Relaxed structures: Fd-3m ZnRh2O4(111) on P63/mmc MoTe2(0001)

2 cells of ZnRh2O4(111) on 6 of MoTe2(0001), with [1-10] along [1-100]; the film is strained by +2.1% and +2.1% in the plane and −1.8% along its normal. The learned potential PET-MAD placed the film on the substrate, for up to three pairs of terminations. DFT then relaxed up to 6 Å on each side of the interface, with the rest of the substrate held and the rest of the film rigid, and the same atoms of each slab alone.

The interface (24 Mo, 80 O, 40 Rh, 48 Te and 20 Zn atoms), relaxed in r2SCAN+rVV10:
212
Lattice="0 6.1415 0 -10.6375 0 0 0 0 64" pbc="T T F"
Te -8.87 1.024 6.749
Te -5.324 1.024 6.749
Te -1.778 1.024 6.749
Te -7.097 4.094 6.749
Te -3.551 4.094 6.749
Te -0.005 4.094 6.749
Mo -7.099 2.048 8.538
Mo -3.553 2.048 8.538
Mo -0.007 2.048 8.538
Mo -8.871 5.119 8.538
Mo -5.326 5.119 8.538
Mo -1.78 5.119 8.538
Te -8.87 1.024 10.332
Te -5.325 1.024 10.332
Te -1.779 1.024 10.332
Te -7.098 4.094 10.332
Te -3.552 4.094 10.332
Te -0.006 4.094 10.332
Te -7.092 2.047 13.81
Te -3.546 2.047 13.81
Te 0 2.047 13.81
Te -8.865 5.118 13.81
Te -5.319 5.118 13.81
Te -1.773 5.118 13.81
Mo -8.865 1.024 15.605
Mo -5.319 1.024 15.605
Mo -1.773 1.024 15.605
Mo -7.092 4.094 15.605
Mo -3.546 4.094 15.605
Mo 0 4.094 15.605
Te -7.092 2.047 17.401
Te -3.546 2.047 17.401
Te 0 2.047 17.401
Te -8.865 5.118 17.401
Te -5.319 5.118 17.401
Te -1.773 5.118 17.401
Te -8.865 1.024 20.93
Te -5.319 1.024 20.93
Te -1.773 1.024 20.93
Te -7.092 4.094 20.93
Te -3.546 4.094 20.93
Te 0 4.094 20.93
Mo -7.092 2.047 22.725
Mo -3.546 2.047 22.725
Mo 0 2.047 22.725
Mo -8.865 5.118 22.725
Mo -5.319 5.118 22.725
Mo -1.773 5.118 22.725
Te -8.865 1.024 24.52
Te -5.319 1.024 24.52
Te -1.773 1.024 24.52
Te -7.092 4.094 24.52
Te -3.546 4.094 24.52
Te 0 4.094 24.52
Te -3.547 2.046 27.956
Te -7.094 2.127 28.017
Te -0.023 2.061 27.953
Te -8.841 5.137 28.027
Te -5.347 5.144 28.039
Te -1.768 5.131 27.961
Mo -3.517 4.067 29.745
Mo -1.78 1.03 29.783
Mo -8.896 1.095 29.766
Mo -5.316 1.105 29.786
Mo -0.016 4.082 29.758
Mo -7.098 4.125 29.855
Te -7.148 1.976 31.646
Te -3.523 2.085 31.59
Te -0.026 2.071 31.587
Te -1.78 5.113 31.566
Te -8.97 5.235 31.605
Te -5.174 5.161 31.585
Rh -7.073 4.178 32.984
Zn -5.31 1.047 34.347
Zn -10.595 4.13 34.405
O -6.238 2.726 34.492
O -8.662 4.077 34.47
O -6.304 5.53 34.472
O -8.851 1.043 34.616
O -3.442 1.044 34.616
O -0.914 2.512 34.615
O -3.52 4.133 34.612
O -0.899 5.752 34.614
Rh -10.626 1.058 35.599
Rh -7.949 2.566 35.607
Rh -2.639 2.587 35.59
Rh -5.288 4.134 35.6
Rh -7.977 5.651 35.609
Rh -2.633 5.667 35.593
O -1.758 1.06 36.67
O -7.067 4.116 36.661
O -7.212 1.031 36.758
O -9.654 2.478 36.754
O -4.353 2.721 36.75
O -1.887 4.122 36.755
O -4.342 5.551 36.755
O -9.671 5.773 36.761
Zn -5.295 1.06 37.392
Zn -10.625 4.12 37.393
Rh -8.853 1.053 38.006
Rh -3.524 4.13 38
Zn -1.756 1.057 38.637
Zn -7.073 4.127 38.627
O -10.471 1.06 39.259
O -8.045 2.471 39.259
O -2.717 2.716 39.259
O -5.153 4.13 39.259
O -2.726 5.542 39.259
O -8.036 5.786 39.259
O -5.305 1.06 39.355
O -10.624 4.131 39.355
Rh -7.078 1.062 40.41
Rh -9.741 2.595 40.411
Rh -4.417 2.593 40.412
Rh -1.76 4.132 40.41
Rh -9.735 5.664 40.412
Rh -4.422 5.665 40.411
O -8.851 1.059 41.467
O -3.532 4.13 41.467
O -3.683 1.056 41.567
O -6.119 2.473 41.565
O -0.799 2.72 41.564
O -9.002 4.127 41.567
O -0.8 5.544 41.565
O -6.118 5.791 41.564
Zn -1.762 1.059 42.185
Zn -7.081 4.13 42.185
Rh -5.305 1.058 42.822
Rh -10.624 4.129 42.822
Zn -8.847 1.057 43.455
Zn -3.528 4.127 43.455
O -6.926 1.06 44.078
O -4.499 2.471 44.079
O -9.809 2.716 44.078
O -1.607 4.13 44.078
O -9.818 5.542 44.079
O -4.49 5.786 44.078
O -1.759 1.06 44.174
O -7.078 4.131 44.174
Rh -3.532 1.062 45.23
Rh -6.195 2.595 45.231
Rh -0.871 2.593 45.232
Rh -8.851 4.132 45.23
Rh -6.189 5.664 45.232
Rh -0.876 5.665 45.231
O -5.305 1.059 46.286
O -10.624 4.13 46.286
O -0.137 1.056 46.386
O -2.573 2.473 46.384
O -7.891 2.72 46.384
O -5.456 4.127 46.386
O -7.891 5.544 46.384
O -2.572 5.791 46.384
Zn -8.854 1.059 47.005
Zn -3.535 4.13 47.005
Rh -1.759 1.058 47.641
Rh -7.078 4.129 47.641
Zn -5.301 1.057 48.274
Zn -10.62 4.127 48.274
O -3.38 1.06 48.898
O -0.953 2.471 48.898
O -6.263 2.716 48.898
O -8.698 4.13 48.898
O -6.272 5.542 48.898
O -0.944 5.786 48.898
O -8.851 1.06 48.994
O -3.532 4.131 48.994
Rh -10.624 1.062 50.049
Rh -5.305 4.132 50.049
Rh -7.962 2.593 50.052
Rh -2.649 2.595 50.051
Rh -7.968 5.665 50.051
Rh -2.644 5.664 50.052
O -1.759 1.059 51.106
O -7.078 4.13 51.106
O -7.229 1.056 51.206
O -9.664 2.473 51.204
O -4.345 2.72 51.204
O -1.91 4.127 51.206
O -4.346 5.544 51.204
O -9.664 5.791 51.204
Zn -5.308 1.059 51.825
Zn -10.627 4.13 51.825
Rh -8.858 1.059 52.469
Rh -3.529 4.13 52.459
Zn -1.752 1.058 53.078
Zn -7.09 4.128 53.075
O -10.488 1.06 53.713
O -8.022 2.458 53.72
O -2.742 2.711 53.706
O -5.154 4.131 53.72
O -2.742 5.55 53.707
O -8.021 5.802 53.718
O -5.308 1.058 53.797
O -10.629 4.129 53.785
Rh -7.091 1.058 54.878
Rh -9.751 2.602 54.882
Rh -4.411 2.601 54.865
Rh -1.755 4.128 54.873
Rh -9.749 5.656 54.881
Rh -4.411 5.658 54.868
O -8.86 1.058 55.834
O -3.531 4.129 55.839
O -0.835 2.699 55.9
O -8.966 4.129 55.917
O -0.831 5.553 55.903
O -3.687 1.06 56.029
Zn -1.686 1.054 56.079
O -6.109 2.469 56.055
Zn -7.134 4.126 56.135
O -6.111 5.785 56.05
Rh -5.267 1.054 57.283

The strained slab of Fd-3m ZnRh2O4(111) alone (80 O, 40 Rh and 20 Zn atoms), relaxed in r2SCAN+rVV10:
140
Lattice="0 6.1415 0 -10.6375 0 0 0 0 38.4" pbc="T T F"
Rh -7.144 4.132 7.172
Zn -5.263 1.061 8.365
O -6.262 2.704 8.418
O -8.694 4.132 8.431
Zn -0.03 4.132 8.407
O -6.262 5.56 8.417
O -8.855 1.061 8.59
O -3.418 1.061 8.568
O -0.903 2.499 8.576
O -3.515 4.132 8.583
O -0.904 5.765 8.576
Rh -10.625 1.061 9.574
Rh -7.971 2.585 9.579
Rh -2.63 2.591 9.562
Rh -5.285 4.132 9.56
Rh -7.971 5.679 9.579
Rh -2.63 5.673 9.562
O -1.754 1.061 10.65
O -7.069 4.132 10.624
O -7.218 1.061 10.719
O -9.654 2.489 10.729
O -4.354 2.722 10.713
O -1.883 4.132 10.725
O -4.355 5.542 10.713
O -9.653 5.776 10.729
Zn -5.291 1.062 11.365
Zn -10.626 4.132 11.368
Rh -8.854 1.062 11.978
Rh -3.522 4.133 11.968
Zn -1.756 1.061 12.606
Zn -7.072 4.132 12.593
O -10.471 1.065 13.23
O -8.044 2.476 13.23
O -2.716 2.72 13.229
O -5.152 4.135 13.23
O -2.725 5.547 13.23
O -8.035 5.791 13.229
O -5.304 1.065 13.325
O -10.623 4.136 13.325
Rh -7.077 1.066 14.381
Rh -9.74 2.599 14.382
Rh -4.416 2.598 14.383
Rh -1.759 4.137 14.381
Rh -9.734 5.668 14.383
Rh -4.421 5.67 14.382
O -8.85 1.064 15.437
O -3.531 4.135 15.437
O -3.682 1.06 15.537
O -6.118 2.478 15.535
O -0.798 2.725 15.535
O -9.001 4.131 15.537
O -0.799 5.549 15.535
O -6.117 5.795 15.535
Zn -1.762 1.064 16.156
Zn -7.08 4.135 16.156
Rh -5.304 1.063 16.792
Rh -10.623 4.134 16.792
Zn -8.846 1.061 17.425
Zn -3.527 4.132 17.425
O -6.925 1.065 18.049
O -4.498 2.476 18.049
O -9.808 2.72 18.049
O -1.606 4.135 18.049
O -9.817 5.547 18.049
O -4.489 5.791 18.049
O -1.758 1.065 18.145
O -7.077 4.136 18.145
Rh -3.532 1.066 19.2
Rh -6.194 2.599 19.202
Rh -0.87 2.598 19.203
Rh -8.85 4.137 19.2
Rh -6.189 5.668 19.203
Rh -0.875 5.67 19.202
O -5.304 1.064 20.257
O -10.623 4.135 20.257
O -0.137 1.06 20.357
O -2.572 2.478 20.355
O -7.89 2.725 20.355
O -5.455 4.131 20.357
O -7.891 5.549 20.355
O -2.571 5.795 20.355
Zn -8.853 1.064 20.976
Zn -3.535 4.135 20.976
Rh -1.759 1.063 21.612
Rh -7.077 4.134 21.612
Zn -5.3 1.061 22.245
Zn -10.619 4.132 22.245
O -3.379 1.065 22.869
O -0.953 2.476 22.869
O -6.262 2.72 22.869
O -8.698 4.135 22.869
O -6.271 5.547 22.869
O -0.943 5.791 22.869
O -8.85 1.065 22.965
O -3.531 4.136 22.965
Rh -10.623 1.066 24.02
Rh -7.961 2.598 24.023
Rh -2.648 2.599 24.021
Rh -5.304 4.137 24.02
Rh -7.967 5.67 24.021
Rh -2.643 5.668 24.023
O -1.758 1.064 25.077
O -7.077 4.135 25.077
O -7.228 1.06 25.177
O -9.664 2.478 25.175
O -4.344 2.725 25.174
O -1.909 4.131 25.177
O -4.345 5.549 25.175
O -9.663 5.795 25.174
Zn -5.308 1.064 25.795
Zn -10.626 4.135 25.795
Rh -8.858 1.064 26.439
Rh -3.528 4.135 26.43
Zn -1.751 1.063 27.049
Zn -7.089 4.133 27.045
O -10.487 1.065 27.684
O -8.021 2.462 27.691
O -2.741 2.716 27.677
O -5.153 4.136 27.691
O -2.741 5.554 27.678
O -8.02 5.807 27.689
O -5.308 1.063 27.768
O -10.628 4.134 27.756
Rh -7.09 1.063 28.849
Rh -4.41 2.606 28.836
Rh -1.754 4.133 28.843
Rh -4.411 5.663 28.839
Rh -9.75 2.607 28.853
Rh -9.748 5.66 28.852
O -8.859 1.063 29.805
O -3.53 4.134 29.81
O -0.835 2.704 29.87
O -8.966 4.134 29.888
O -0.83 5.558 29.874
O -3.686 1.064 30
Zn -1.685 1.059 30.049
O -6.108 2.474 30.025
O -6.11 5.79 30.021
Zn -7.133 4.13 30.106
Rh -5.266 1.059 31.254
